Relaxed surfaces of GeZn15S16 (I-43m)

Miller indices refer to the conventional cell with roughly a = 10.8 Å. A slab's termination, or an adsorbate's site, needn't be the most stable one. Unless it was free, the lattice is the bulk crystal's, which may come from another functional.

A (110) slab (2 Ge, 32 S and 30 Zn atoms), relaxed in r2SCAN with the first 32 atoms held:
64
Lattice="9.4067 0 0 -3.1356 8.8687 0 0 0 27.4087" pbc="T T F"
S 5.413 7.655 10.655
Zn 3.178 1.124 10.811
S 5.515 1.113 10.83
Zn 0.001 3.371 10.811
Zn 6.272 5.497 10.812
S -0.789 5.571 10.83
Zn 3.092 7.745 10.812
S 2.347 3.319 10.866
Ge 0 0 12.758
S 2.575 0 12.758
Zn 6.228 2.247 12.758
S -0.858 2.428 12.758
Zn 3.136 4.434 12.758
S 5.47 4.457 12.758
Zn 0.042 6.62 12.758
S 2.379 6.643 12.758
Zn 3.178 1.124 14.705
S 5.515 1.113 14.686
S 2.347 3.319 14.651
Zn 0.001 3.371 14.705
Zn 6.272 5.497 14.704
S -0.789 5.571 14.686
Zn 3.092 7.745 14.704
S 5.413 7.655 14.861
Zn 3.136 4.435 16.546
Zn 6.271 2.217 16.598
S 8.605 2.206 16.578
S 5.482 4.414 16.618
S 2.334 6.64 16.618
Zn 0 6.652 16.598
S -0.789 8.848 16.578
Zn 0.001 0.001 16.651
S 5.519 1.125 6.925
S 2.383 3.37 6.939
S -0.779 5.579 6.925
S 5.5 7.778 6.856
Zn 3.346 1.398 7.462
Zn 0.203 3.62 7.462
Zn 6.445 5.816 7.455
Zn 3.336 8.015 7.455
Zn 6.274 2.174 8.846
Zn -0.042 6.64 8.846
Zn 6.249 8.837 8.779
S 8.619 2.187 8.941
Zn 3.112 4.401 8.886
S 5.463 4.37 8.927
S 2.299 6.607 8.927
S -0.811 8.855 8.941
S 5.476 1.047 18.484
Zn 3.119 1.097 18.532
Zn -0.006 3.306 18.532
S 2.351 3.325 18.454
S -0.839 5.511 18.484
Zn 6.2 5.531 18.568
Zn 3.148 7.689 18.568
S 5.483 7.754 18.556
Zn 0.229 0.324 20.006
Zn 6.454 2.498 19.956
Zn 0.204 6.917 19.956
S 5.387 4.442 20.437
S 2.393 6.56 20.437
S 2.42 0.048 20.485
S -0.761 2.297 20.485
Ge 2.99 4.229 20.669

A (321) slab (4 Ge, 64 S and 60 Zn atoms), relaxed in r2SCAN with the first 64 atoms held:
128
Lattice="9.4067 0 0 -3.1356 23.4645 0 0 0 27.6808" pbc="T T F"
Zn 6.314 4.58 11.306
S 8.65 4.601 11.298
Zn 3.136 10.527 11.306
S 5.482 10.459 11.271
S 2.347 16.315 11.283
Zn 0.001 16.359 11.345
S -0.756 22.209 11.287
Zn 6.314 22.213 11.265
S 2.277 19.953 11.883
Zn 0 2.514 12.021
S 2.334 2.536 12.014
S -0.756 8.387 12.027
Zn 6.314 8.404 12.042
Zn 3.136 14.246 12.021
S 5.47 14.242 12.044
Zn -0.044 20.09 12.002
Zn 3.092 0.447 12.737
S 5.413 0.618 12.678
Zn 6.272 12.135 12.697
Zn 3.136 17.966 12.738
S 5.482 18.041 12.731
Zn -0.044 6.28 12.776
S -0.789 12.138 12.773
S 2.277 6.245 12.954
Zn 6.272 15.956 13.432
Zn 3.136 4.155 13.512
S 5.482 4.219 13.471
S 2.334 10.039 13.458
Zn 0 10.056 13.473
S -0.789 15.925 13.501
Ge 3.136 21.788 13.473
S 5.711 21.788 13.473
Zn 6.272 2.147 14.209
S 8.618 2.079 14.174
S 5.482 7.935 14.186
Zn 3.136 7.979 14.248
Zn 0.042 13.833 14.168
S 2.379 13.829 14.19
S -0.756 19.685 14.201
Zn 6.314 19.664 14.209
S 5.413 11.573 14.786
Zn 0.042 0.024 14.945
S 2.379 0.007 14.93
Zn 6.271 5.866 14.924
S 8.605 5.862 14.947
Zn 3.092 11.71 14.905
Zn 0 17.598 14.924
S 2.334 17.62 14.917
Zn 0.001 3.755 15.6
Zn 6.272 9.585 15.641
S -0.789 9.661 15.634
Zn 3.092 15.531 15.64
S 5.413 15.703 15.581
S 2.347 3.758 15.676
Zn -0.044 21.364 15.679
S 2.277 21.33 15.857
Zn 0.001 7.576 16.335
Zn 3.136 1.676 16.376
S 5.47 1.659 16.361
S 2.347 7.545 16.404
S -0.56 13.408 16.376
Ge 6.271 13.408 16.376
Zn 3.136 19.239 16.415
S 5.482 19.303 16.374
S 5.719 23.063 6.865
S -0.654 20.944 7.577
Ge 0.068 14.263 7.735
S 2.212 14.994 7.743
Zn 3.831 22.894 7.849
Zn -2.802 21.242 8.029
S 2.375 18.812 8.207
S 2.497 1.32 8.294
S 5.56 13.022 8.3
Zn 0.355 0.874 8.608
Zn 3.413 13.347 8.785
Zn 0.244 19.232 8.758
S -0.689 10.949 9.049
S 5.448 16.746 9
Zn -0.055 22.663 9.028
Zn 3.142 16.833 9.128
S 2.315 22.584 9.319
Zn 6.514 11.329 9.45
S 5.561 3.045 9.687
Zn 6.155 14.731 9.802
Zn 3.109 20.325 9.761
S 5.472 20.498 9.845
S 2.477 8.759 9.922
S -0.803 14.673 9.896
Zn 3.415 2.515 10.001
Zn 0.297 9.218 10.181
Ge 3.097 6.463 10.531
Zn 6.174 18.298 10.5
S 8.611 0.825 10.559
Zn 6.242 1.08 10.58
Zn -0.033 12.529 10.608
S 2.321 12.567 10.618
S -0.86 18.391 10.569
S 5.408 6.73 10.698
Zn 3.359 5.534 16.632
Zn 0.374 11.296 16.631
S 2.516 11.382 17.145
S -0.8 17.241 17.073
S 5.453 23.009 17.064
S 5.546 5.473 17.177
Zn 6.255 17.231 17.211
Zn 6.581 3.405 17.308
Zn 3.428 9.327 17.309
Zn 3.112 23.067 17.258
Zn 0.344 15.35 17.38
S 8.736 3.405 17.823
S 5.585 9.344 17.838
S 2.479 15.019 17.827
S -0.833 20.902 17.808
Zn 6.241 20.959 17.94
Zn 0.23 1.348 17.985
Zn 6.746 7.415 18.051
S -0.566 7.242 18.493
S 2.404 1.308 18.55
S 2.297 18.842 18.566
Zn 0.184 22.713 18.741
Zn 3.407 16.873 18.76
Zn -0.074 18.851 18.813
S 5.549 16.663 19.298
S 2.345 22.711 19.396
Zn 3.331 20.673 19.488
S 5.484 20.609 20.065
Zn 6.525 18.564 20.199
S -0.789 18.374 20.82

A (211) slab (3 Ge, 48 S and 45 Zn atoms), relaxed in r2SCAN with the first 48 atoms held:
96
Lattice="9.4067 0 0 0 15.3611 0 0 0 28.3074" pbc="T T F"
Zn 0.042 0 11.344
S 2.379 0 11.366
Zn 0 3.84 11.375
S 2.334 3.86 11.363
Zn 9.363 7.681 11.404
Zn 0 11.521 11.375
S 2.334 11.501 11.363
S 2.277 7.681 11.586
S 5.413 2.103 12.378
S 5.413 13.258 12.378
Zn 3.092 1.946 12.469
Zn 3.136 5.733 12.529
S 5.482 5.788 12.476
Zn 3.136 9.628 12.529
S 5.482 9.573 12.476
Zn 3.092 13.415 12.469
Ge 6.271 0 13.592
S 8.847 0 13.592
S 8.618 3.82 13.571
Zn 6.272 3.893 13.593
Zn 6.271 7.681 13.592
S 8.605 7.681 13.615
Zn 6.272 11.468 13.593
S 8.618 11.541 13.571
Zn 0.042 1.947 14.716
S 2.379 1.928 14.705
Zn 0.001 5.735 14.655
S 2.347 5.753 14.728
Zn 0.001 9.626 14.655
S 2.347 9.608 14.728
Zn 0.042 13.414 14.716
S 2.379 13.433 14.705
Zn 3.092 0 15.839
Zn 3.136 3.84 15.809
S 5.47 3.82 15.798
Zn 3.178 7.681 15.778
S 5.515 7.681 15.8
Zn 3.136 11.521 15.809
S 5.47 11.541 15.798
S 5.413 0 16.02
S 8.548 5.578 16.812
S 8.548 9.783 16.812
S 8.618 1.892 16.911
Zn 6.228 5.735 16.903
Zn 6.228 9.626 16.903
S 8.618 13.469 16.911
Zn 6.272 1.947 16.963
Zn 6.272 13.414 16.963
S 8.872 0 6.859
Zn 6.982 0 7.858
S 2.513 1.948 7.946
S 2.513 13.413 7.946
Zn 0.368 1.573 8.337
Zn 0.368 13.788 8.337
S 5.575 3.921 8.988
S 5.575 11.44 8.988
Zn 3.098 0 9.066
Ge 3.12 7.681 9.291
S 5.328 7.681 9.326
S 5.467 0 9.363
Zn 3.446 3.398 9.42
Zn 3.446 11.963 9.42
Zn 6.257 2.147 10.232
Zn 6.257 13.214 10.232
S 8.621 1.913 10.258
Zn 6.392 5.708 10.292
S 8.683 5.753 10.273
S 8.683 9.608 10.273
Zn 6.392 9.653 10.292
S 8.621 13.448 10.258
Zn 0.026 0 18.039
S 2.335 0 18.036
S 2.318 3.781 17.983
S 2.229 7.681 17.986
S 2.318 11.58 17.983
Zn 9.386 3.789 18.109
Zn 9.386 11.572 18.109
Ge 9.099 7.681 18.179
Zn 3.334 5.687 18.609
Zn 3.334 9.674 18.609
S 5.498 5.85 19.116
S 5.498 9.511 19.116
S 5.422 1.914 19.158
S 5.422 13.447 19.158
Zn 3.012 1.855 19.363
Zn 3.012 13.506 19.363
Zn 6.49 0 19.74
Zn 6.443 3.876 19.693
Zn 6.443 11.485 19.693
S 8.661 0 20.288
S 8.601 3.962 20.254
S 8.601 11.399 20.254
Zn 0.316 2.063 20.853
Zn 0.316 13.298 20.853
S 2.395 2.119 21.453
S 2.395 13.243 21.453

A (310) slab (3 Ge, 48 S and 45 Zn atoms), relaxed in r2SCAN with the first 53 atoms held:
96
Lattice="10.8619 0 0 -5.431 17.1742 0 0 0 28.2931" pbc="T T F"
Zn 0 8.587 11.182
Zn 5.431 8.587 11.182
S -1.366 12.893 11.207
Zn -0.001 17.127 11.205
S 3.944 4.375 11.345
S 6.769 6.868 12.019
Zn -2.678 11.128 12.028
Zn 2.678 11.128 12.03
S -3.944 15.62 11.959
Zn 2.678 2.563 12.076
Zn 8.184 2.565 12.076
S 1.338 6.886 12.055
S 1.366 15.432 12.053
S 9.524 0.844 12.915
S 4.093 0.88 12.897
Zn 0.001 5.129 12.852
Zn 5.432 5.176 12.946
S -1.338 9.424 12.901
S 4.093 9.46 12.883
Zn 0 13.739 12.899
Ge 5.431 13.739 12.899
S 6.769 3.419 13.744
Zn 2.753 7.739 13.722
Zn 8.109 7.741 13.723
S 1.366 12.047 13.746
S 1.338 3.437 13.779
S 6.918 11.859 13.84
Zn -2.678 16.35 13.771
Zn 2.678 16.351 13.769
S -1.487 5.929 14.453
Zn 0 1.717 14.617
Zn 5.431 1.717 14.617
S 4.065 6.023 14.642
Zn 5.43 10.258 14.64
Zn -0.001 10.352 14.593
S -1.366 14.586 14.592
S 3.944 14.68 14.78
S 1.487 8.75 15.394
S 6.769 0.016 15.49
Zn 2.753 4.259 15.463
Zn 8.109 4.258 15.465
S 6.797 8.562 15.488
Zn -2.678 12.87 15.511
Zn 2.678 12.868 15.51
S -4.093 17.172 15.454
S 4.093 2.555 16.336
S 9.524 2.591 16.318
Ge 0 6.87 16.334
Zn 5.431 6.87 16.334
S 4.093 11.185 16.332
Zn 0.001 15.433 16.287
S -1.338 11.149 16.35
Zn 5.432 15.48 16.381
S 1.311 8.781 6.883
S -1.424 11.253 7.679
Zn 0.433 7.16 8.05
S 1.443 5.198 8.517
Zn 2.577 8.972 8.647
Zn -2.564 9.926 8.985
S -1.389 7.824 9.425
S -1.238 16.584 9.378
S 4.207 7.688 9.466
Zn -0.309 11.685 9.491
Ge 4.807 2.652 9.634
Zn 0.417 3.75 9.828
S 1.46 1.806 10.227
Zn 2.752 6.091 10.23
S 1.449 10.391 10.287
S 6.755 1.825 10.376
S 6.677 10.397 10.444
Zn -2.104 14.972 10.516
Zn 8.49 6.273 10.694
S 9.483 4.285 11.136
Zn 0.346 0.389 11.507
Zn 3.075 0.625 16.805
S 6.891 5.267 17.14
Zn -3.089 9.808 17.115
S -4.191 13.59 17.134
S 1.329 13.748 17.226
Zn 8.217 0.937 17.324
Zn 2.802 9.38 17.296
Zn 0.446 11.724 17.74
Zn 6.149 3.285 17.799
S 4.029 7.596 17.988
Zn -2.772 14.938 18.007
S 4.214 16.362 18.098
S -1.22 16.384 18.16
Zn 5.348 11.849 18.291
Zn 3.179 14.448 18.536
S 6.721 1.537 18.909
S 1.288 10.097 18.925
S 6.847 10.274 19.045
Zn 5.061 8.855 19.568
S 4.05 12.877 19.858
Zn 3.013 10.869 20.24
S 4.079 9.389 21.465
